Relaxed point defects in Bi2SbTe3 (P-3m1)

Each is one defect in a periodic cell, named by the atoms that it adds and removes. Nearby atoms may have rearranged, and its site needn't be the most stable one. Unless it was free, the lattice is the bulk crystal's, which may come from another functional.

One Sb vacancy (Bi28Sb13Te42, net moment 1.5 μB), relaxed in r2SCAN+rVV10:
83
Lattice="8.7647 7.5905 0 10.9559 -3.7952 0 -4.3824 0 -24.6541" pbc="T T T"
Te 2.198 -1.259 -23.164
Te 6.57 -1.262 -23.164
Te -0.001 2.528 -23.167
Te 4.384 2.537 -23.164
Te 8.765 2.528 -23.16
Te 13.144 2.533 -23.162
Te 6.566 6.332 -23.16
Bi 2.19 3.794 -21.453
Bi 10.951 3.803 -21.452
Bi 0 -0.008 -21.448
Bi 4.394 0.015 -21.439
Bi 8.77 -0.012 -21.437
Bi 6.583 3.803 -21.443
Bi 15.324 3.804 -21.436
Te 4.37 -2.522 -19.394
Te 8.768 -2.543 -19.399
Te 2.191 1.265 -19.399
Te 6.594 1.279 -19.4
Te 10.953 1.27 -19.396
Te 4.384 5.058 -19.401
Te 8.764 5.066 -19.402
Bi 6.575 -1.262 -17.387
Bi -0.007 2.537 -17.369
Bi 4.389 2.523 -17.37
Bi 13.156 2.542 -17.366
Bi 2.155 -1.236 -17.317
Bi 8.809 2.548 -17.313
Bi 6.571 6.285 -17.329
Te 2.198 3.793 -15.655
Te 15.345 3.8 -15.653
Te -0.062 0.031 -15.569
Te 4.385 -0.001 -15.65
Te 8.767 0.005 -15.645
Te 6.582 3.735 -15.571
Te 11.029 3.842 -15.557
Sb 8.771 -2.551 -13.093
Sb 10.914 1.217 -13.116
Sb 2.237 1.257 -13.127
Sb 6.541 1.256 -13.081
Sb 8.764 5.042 -13.121
Sb 4.359 5.115 -13.129
Sb 13.141 5.056 -13.123
Sb 2.221 -1.298 -11.686
Sb 10.956 -1.328 -11.665
Sb 8.725 2.51 -11.67
Sb 4.416 2.571 -11.671
Sb 13.098 2.57 -11.686
Sb 6.591 6.336 -11.672
Te 4.401 -0.007 -9.058
Te 8.74 -0.018 -9.054
Te 15.331 3.817 -9.058
Te 0.001 -0.006 -9.04
Te 13.141 0.001 -9.04
Te 6.569 3.798 -9.038
Te 10.947 3.794 -9.044
Bi 8.759 -2.533 -7.326
Bi 2.207 1.26 -7.322
Bi 6.573 1.258 -7.325
Bi 10.943 1.252 -7.324
Bi 15.328 1.282 -7.322
Bi 8.761 5.057 -7.319
Bi 13.147 5.064 -7.331
Te 6.573 -1.266 -5.28
Te 10.962 -1.273 -5.281
Te 4.382 2.539 -5.281
Te 8.767 2.527 -5.271
Te 13.135 2.528 -5.283
Te 6.57 6.324 -5.274
Te 10.957 6.33 -5.273
Bi 0.002 -0.002 -3.232
Bi 4.381 0 -3.232
Bi 8.766 0 -3.229
Bi 13.147 -0.002 -3.233
Bi 6.574 3.797 -3.233
Bi 10.954 3.795 -3.231
Bi 15.339 3.795 -3.228
Te 8.766 -2.532 -1.511
Te 2.194 1.265 -1.514
Te 6.577 1.265 -1.516
Te 10.958 1.264 -1.513
Te 15.34 1.264 -1.515
Te 8.767 5.06 -1.513
Te 13.15 5.062 -1.514
